Relaxed structures: SrTi2O5

One point defect at a time was put into SrTi2O5: O vacancy (site 5 of 8); Ti vacancy (site 1 of 3); Ti vacancy (site 3 of 3). The perfect cell has 48 atoms. Its lattice was held, and the atoms relaxed.

SrTi2O5 (C2), relaxed in HSE06:
{"group": "C2", "cell": {"a": 16.673, "b": 3.852, "c": 9.307, "beta": 102.02}, "sites": [["O", "2a", 0, 0.4898, 0], ["O", "4c", 0.0356, 0.9882, 0.2087], ["O", "4c", 0.0512, 0.4913, 0.691], ["O", "4c", 0.1095, 0.4958, 0.428], ["O", "4c", 0.1537, 0.4967, 0.1819], ["O", "4c", 0.1732, 0.9951, 0.6642], ["O", "4c", 0.2009, 0.4982, 0.8841], ["O", "4c", 0.2362, 0.9944, 0.3968], ["Sr", "2b", 0, 0.0006, 0.5], ["Sr", "4c", 0.142, 0.0019, 0.0039], ["Ti", "4c", 0.0381, 0.5257, 0.2079], ["Ti", "4c", 0.1618, 0.4957, 0.6963], ["Ti", "4c", 0.2063, 0.4929, 0.372]]}

SrTi2O5 (C2), relaxed in PBEsol:
{"group": "C2", "cell": {"a": 16.636, "b": 3.852, "c": 9.237, "beta": 102.16}, "sites": [["O", "2b", 0, 0.4904, 0.5], ["O", "4c", 0.0356, 0.9918, 0.7101], ["O", "4c", 0.0507, 0.4919, 0.1891], ["O", "4c", 0.1097, 0.4957, 0.9297], ["O", "4c", 0.1542, 0.4969, 0.6792], ["O", "4c", 0.1721, 0.9951, 0.163], ["O", "4c", 0.2017, 0.498, 0.3857], ["O", "4c", 0.2354, 0.9943, 0.8962], ["Sr", "2a", 0, 0, 0], ["Sr", "4c", 0.1417, 0.0012, 0.502], ["Ti", "4c", 0.0387, 0.5224, 0.7092], ["Ti", "4c", 0.1617, 0.4957, 0.1946], ["Ti", "4c", 0.2071, 0.493, 0.8713]]}

SrTi2O5 (C2), relaxed in r2SCAN:
{"group": "C2", "cell": {"a": 16.694, "b": 3.867, "c": 9.293, "beta": 102.15}, "sites": [["O", "2a", 0, 0.49, 0], ["O", "4c", 0.0356, 0.9901, 0.2092], ["O", "4c", 0.0512, 0.4915, 0.691], ["O", "4c", 0.1095, 0.4958, 0.429], ["O", "4c", 0.154, 0.4969, 0.1804], ["O", "4c", 0.1725, 0.9951, 0.6638], ["O", "4c", 0.202, 0.4982, 0.8851], ["O", "4c", 0.2356, 0.9944, 0.3964], ["Sr", "2b", 0, 0.0002, 0.5], ["Sr", "4c", 0.1409, 0.0016, 0.0013], ["Ti", "4c", 0.0384, 0.524, 0.2088], ["Ti", "4c", 0.162, 0.4957, 0.6957], ["Ti", "4c", 0.2068, 0.4928, 0.3715]]}

A neutral O vacancy (site 5 of 8) in SrTi2O5 (C2), 48-atom cell, spin-polarized, relaxed in HSE06:
47
Lattice="0 -7.7043 0 8.3362 -1.9261 0.0279 -1.9685 3.8521 9.0963" pbc="T T T"
Sr 8.321 -9.624 0.031
O 6.383 -7.737 0.644
O 6.373 -3.85 0.694
O 4.207 -5.803 1.025
O 4.202 -1.939 1.018
Ti 4.701 -7.717 1.206
Ti 4.65 -3.886 1.188
O 2.566 -7.722 1.523
O 2.571 -3.868 1.513
O 0.484 -5.805 1.686
O 0.474 -1.959 1.705
Ti 2.307 -5.796 1.816
Ti 2.296 -1.936 1.804
O 7.207 -5.825 2.701
Ti 7.134 -3.756 2.7
O 7.203 -1.965 2.702
Ti 7.22 -7.616 2.767
O 5.168 -3.869 2.941
O 5.241 -7.717 2.966
O 2.516 -5.781 3.544
O 2.535 -1.933 3.518
O -0.543 -5.811 4.525
Sr 4.858 -5.76 4.522
Sr 1.217 -3.805 4.547
O -0.855 -1.965 4.526
Sr 4.842 -1.946 4.525
Sr 1.252 -0.027 4.556
O 3.656 -3.867 5.601
O 3.681 -0.005 5.582
O 1.243 -1.921 6.227
O -0.687 -3.906 6.404
O -0.792 -0.034 6.403
Ti -0.741 -1.84 6.454
Ti -0.773 2.005 6.513
Ti 4.016 -3.862 7.301
O 5.87 -3.936 7.28
Ti 4.002 -0.025 7.291
O 5.837 0.012 7.342
O 3.867 -1.947 7.577
O 3.743 1.906 7.554
Ti 1.719 -1.956 7.959
Ti 1.77 1.906 8.09
O 2.207 -3.805 8.217
O 2.208 -0.092 8.215
O -0.026 -1.935 8.425
O -0.061 1.895 8.352
Sr 6.322 -1.921 9.113

A neutral O vacancy (site 5 of 8) in SrTi2O5 (C2), 48-atom cell, spin-polarized, relaxed in r2SCAN:
47
Lattice="0 -7.7346 0 8.3472 -1.9336 0.0207 -1.979 3.8673 9.0797" pbc="T T T"
Sr 8.308 -9.653 0.03
Sr 8.29 -5.812 0.031
O 6.392 -7.773 0.624
O 6.375 -3.852 0.661
O 4.204 -5.826 1.009
O 4.21 -1.941 1.036
Ti 4.69 -7.742 1.197
Ti 4.628 -3.898 1.162
O 2.555 -7.751 1.51
O 2.547 -3.88 1.493
O 0.478 -5.84 1.686
O 0.463 -1.949 1.683
Ti 2.311 -5.82 1.808
Ti 2.291 -1.94 1.794
O 7.231 -5.838 2.673
Ti 7.118 -3.787 2.67
O 7.193 -1.967 2.703
Ti 7.218 -7.658 2.757
O 5.166 -3.901 2.93
O 5.246 -7.728 2.969
O 2.529 -5.803 3.548
O 2.538 -1.941 3.519
O -0.541 -5.824 4.53
Sr 4.891 -5.777 4.536
Sr 1.218 -3.823 4.525
O -0.893 -1.981 4.524
Sr 4.881 -1.958 4.5
Sr 1.251 -0.028 4.531
O 3.649 -3.871 5.573
O 3.686 -0.017 5.559
O 1.24 -1.932 6.2
O -0.687 -3.922 6.418
Ti -0.745 -1.855 6.44
O -0.778 -0.021 6.401
Ti -0.766 2.002 6.521
Ti 4.011 -3.867 7.282
O 5.87 -3.946 7.254
Ti 4.003 -0.035 7.276
O 5.857 0.009 7.319
O 3.756 1.913 7.536
O 3.869 -1.953 7.584
Ti 1.713 -1.965 7.947
Ti 1.813 1.913 8.108
O 2.181 -3.844 8.171
O 2.18 -0.069 8.159
O -0.018 1.9 8.349
O -0.04 -1.941 8.422

A neutral Ti vacancy (site 1 of 3) in SrTi2O5 (C2), 48-atom cell, spin-polarized, relaxed in HSE06:
47
Lattice="0 -7.7043 0 8.3362 -1.9261 0.0279 -1.9685 3.8521 9.0963" pbc="T T T"
O 6.354 -7.665 0.59
O 6.402 -3.813 0.813
O 4.181 -5.765 0.967
O 4.247 -1.945 1.05
Ti 4.504 -7.748 1.165
Ti 4.687 -3.838 1.198
O 2.598 -7.695 1.492
O 0.482 -5.894 1.548
O 2.506 -3.863 1.555
Ti 2.295 -5.758 1.734
Ti 2.302 -1.955 1.762
O 0.452 -1.903 1.864
Ti 7.079 -7.644 2.279
O 5.178 -7.725 2.844
O 7.254 -5.982 2.798
Ti 7.143 -3.683 2.797
O 5.171 -3.836 2.967
O 7.214 -1.861 3.014
O 2.524 -5.791 3.46
O 2.646 -1.878 3.492
Sr 4.843 -5.759 4.431
Sr 1.501 -3.8 4.52
O -0.929 -2.157 4.583
Sr 4.916 -1.885 4.574
Sr 1.455 0.042 4.675
O 7.063 -7.396 5.157
O 3.769 -3.864 5.627
O 3.814 0.044 5.583
O -0.977 -4.63 5.919
O 1.235 -1.971 6.194
O 1.321 1.997 6.181
O -0.899 -0.066 6.34
Ti -0.733 -1.715 6.444
O 5.938 -4.125 7.271
Ti 4.078 -3.92 7.342
Ti 4.07 0.034 7.342
O 3.816 -1.958 7.589
O 5.771 0.065 7.566
O 3.726 1.938 7.665
Ti 1.796 -1.937 7.919
Ti 1.638 1.914 7.862
O 2.165 -3.847 8.201
O 2.154 -0.026 8.21
O 0.007 -1.946 8.371
O 0.054 1.954 8.749
Sr -1.767 0.159 8.892
Sr -1.777 3.74 8.998

A neutral Ti vacancy (site 1 of 3) in SrTi2O5 (C2), 48-atom cell, spin-polarized, relaxed in PBEsol:
47
Lattice="0 -7.7043 0 8.3181 -1.9261 0.0222 -1.9703 3.8522 9.0247" pbc="T T T"
O 6.352 -7.684 0.594
O 6.396 -3.81 0.759
O 4.191 -5.761 0.954
O 4.245 -1.935 1.029
Ti 4.489 -7.74 1.16
Ti 4.662 -3.834 1.181
O 2.573 -7.688 1.487
O 2.51 -3.854 1.54
O 0.485 -5.863 1.626
Ti 2.313 -5.749 1.741
Ti 2.309 -1.948 1.76
O 0.46 -1.918 1.855
Ti 7.045 -7.614 2.303
O 7.176 -5.887 2.689
Ti 7.107 -3.723 2.752
O 5.147 -7.712 2.853
O 5.129 -3.835 2.946
O 7.182 -1.891 2.953
O 2.585 -5.78 3.471
O 2.664 -1.866 3.499
Sr 4.896 -5.744 4.46
Sr 1.506 -3.8 4.491
O -0.979 -2.204 4.574
Sr 4.947 -1.879 4.557
Sr 1.454 0.054 4.626
O 7.064 0.131 4.837
O 3.799 0.047 5.542
O 3.762 -3.842 5.576
O -1.023 -4.832 5.713
O 1.291 -5.684 6.101
O 1.224 -1.958 6.129
O -0.95 -0.069 6.302
Ti -0.746 -1.735 6.412
O 5.923 -4.161 7.245
Ti 4.065 -3.908 7.305
Ti 4.068 0.05 7.301
O 5.804 0.134 7.475
O 3.842 -1.94 7.557
O 3.706 1.944 7.604
Ti 1.62 1.927 7.8
Ti 1.789 -1.922 7.858
O 2.148 -3.837 8.129
O 2.123 -0.012 8.128
O -0.003 -1.941 8.341
O 0.034 1.97 8.681
Sr -1.779 0.182 8.832
Sr -1.793 3.766 9

A neutral Ti vacancy (site 1 of 3) in SrTi2O5 (C2), 48-atom cell, spin-polarized, relaxed in r2SCAN:
47
Lattice="0 -7.7346 0 8.3472 -1.9336 0.0207 -1.979 3.8673 9.0797" pbc="T T T"
O 6.379 -7.714 0.592
O 6.419 -3.824 0.778
O 4.203 -5.784 0.962
O 4.259 -1.945 1.04
Ti 4.507 -7.774 1.167
Ti 4.687 -3.849 1.19
O 2.596 -7.72 1.499
O 0.491 -5.904 1.613
O 2.513 -3.872 1.552
Ti 2.318 -5.772 1.747
Ti 2.317 -1.958 1.768
O 0.462 -1.913 1.871
Ti 7.08 -7.653 2.297
O 7.234 -5.939 2.721
Ti 7.142 -3.724 2.777
O 5.18 -7.744 2.858
O 5.162 -3.85 2.961
O 7.218 -1.89 2.992
O 2.576 -5.803 3.477
O 2.669 -1.879 3.505
Sr 4.894 -5.767 4.478
Sr 1.484 -3.812 4.504
O -0.955 -2.205 4.594
Sr 4.959 -1.885 4.592
Sr 1.435 0.05 4.639
O 7.097 0.192 4.949
O 3.758 -3.862 5.612
O 3.798 0.047 5.571
O -1.026 -4.792 5.807
O 1.299 -5.715 6.148
O 1.23 -1.967 6.175
O -0.947 -0.072 6.33
Ti -0.747 -1.734 6.446
O 5.939 -4.174 7.255
Ti 4.072 -3.929 7.335
Ti 4.071 0.047 7.33
O 5.799 0.109 7.514
O 3.846 -1.955 7.591
O 3.72 1.95 7.646
Ti 1.621 1.93 7.843
Ti 1.793 -1.934 7.905
O 2.158 -3.854 8.183
O 2.136 -0.017 8.184
O -0.004 -1.949 8.379
O 0.035 1.973 8.73
Sr -1.803 0.174 8.891
Sr -1.808 3.772 9.026

A neutral Ti vacancy (site 3 of 3) in SrTi2O5 (C2), 48-atom cell, spin-polarized, relaxed in HSE06:
47
Lattice="0 -7.7043 0 8.3362 -1.9261 0.0279 -1.9685 3.8521 9.0963" pbc="T T T"
Sr 8.285 -5.779 0.092
Sr 8.3 -1.893 0.11
O 6.415 -7.792 0.705
O 6.465 -3.787 0.749
O 4.179 -5.759 0.958
Ti 4.578 -7.744 1.109
Ti 4.647 -3.767 1.07
O 4.228 -1.914 1.052
O 2.524 -3.833 1.424
O 2.584 -7.696 1.484
O 0.476 -5.784 1.726
Ti 2.32 -1.931 1.734
Ti 2.331 -5.749 1.754
O 0.465 -1.815 1.989
Ti 7.074 -7.767 2.563
Ti 7.055 -3.953 2.696
O 7.189 -5.764 2.763
O 5.151 -7.645 2.868
O 5.107 -3.875 2.853
O 7.147 -1.832 2.937
O 2.595 -5.755 3.468
O 2.661 -1.962 3.451
Sr 1.352 -0.058 4.418
Sr 4.915 -5.778 4.501
O -0.79 -5.735 4.511
Sr 1.455 -3.848 4.55
Sr 4.943 -1.925 4.501
O 7.112 -3.887 4.668
O 3.606 0.004 5.541
O 3.733 -3.869 5.625
O 1.087 1.861 6.03
O 1.108 -1.934 6.195
Ti -0.836 -2.07 6.417
O -0.943 -3.908 6.541
O -0.635 -0.004 6.518
Ti -0.66 1.972 6.896
O 5.841 -0.427 7.015
Ti 4.021 0.068 7.215
Ti 4.063 -3.995 7.325
O 5.921 -3.654 7.358
O 4.338 -5.828 7.501
O 4.095 -1.935 7.664
Ti 1.62 -1.918 7.984
O 2.359 -3.651 8.17
O 2.346 -0.182 8.161
O -0.056 -1.981 8.506
O -0.38 1.972 8.611

A neutral Ti vacancy (site 3 of 3) in SrTi2O5 (C2), 48-atom cell, spin-polarized, relaxed in PBEsol:
47
Lattice="0 -7.7043 0 8.3181 -1.9261 0.0222 -1.9703 3.8522 9.0247" pbc="T T T"
Sr 8.173 -5.742 0.105
Sr 8.272 -1.906 0.089
O 6.417 -7.752 0.698
O 6.427 -3.805 0.7
O 4.208 -5.771 0.958
Ti 4.587 -7.76 1.119
Ti 4.622 -3.785 1.082
O 4.242 -1.92 1.072
O 2.516 -3.851 1.404
O 2.568 -7.706 1.455
O 0.473 -5.805 1.703
Ti 2.333 -5.765 1.718
Ti 2.306 -1.944 1.675
O 0.447 -1.853 1.885
Ti 7.083 -7.72 2.613
O 7.177 -5.784 2.739
Ti 7.039 -3.866 2.7
O 7.122 -1.9 2.845
O 5.157 -7.668 2.901
O 5.105 -3.88 2.883
O 2.6 -5.766 3.443
O 2.617 -1.977 3.421
Sr 1.31 -0.069 4.365
Sr 4.907 -5.783 4.509
O -0.777 -5.739 4.516
Sr 1.381 -3.879 4.488
Sr 4.864 -1.909 4.503
O 7.269 -3.898 4.602
O 3.699 -3.877 5.544
O 3.561 0.036 5.485
O 1.03 1.798 5.937
O 1.205 -1.959 6.128
Ti -0.738 -2.031 6.444
O -0.641 -0.004 6.422
O -0.937 -3.892 6.505
Ti -0.657 1.931 6.785
O 5.773 -0.352 7.044
Ti 3.931 0.091 7.19
Ti 4.043 -3.936 7.258
O 5.933 -3.615 7.282
O 4.339 -5.79 7.437
O 3.931 -1.922 7.529
Ti 1.751 -1.911 7.895
O 2.33 -3.728 8.127
O 2.255 -0.096 8.124
O 0.001 -1.996 8.394
O -0.344 1.948 8.529
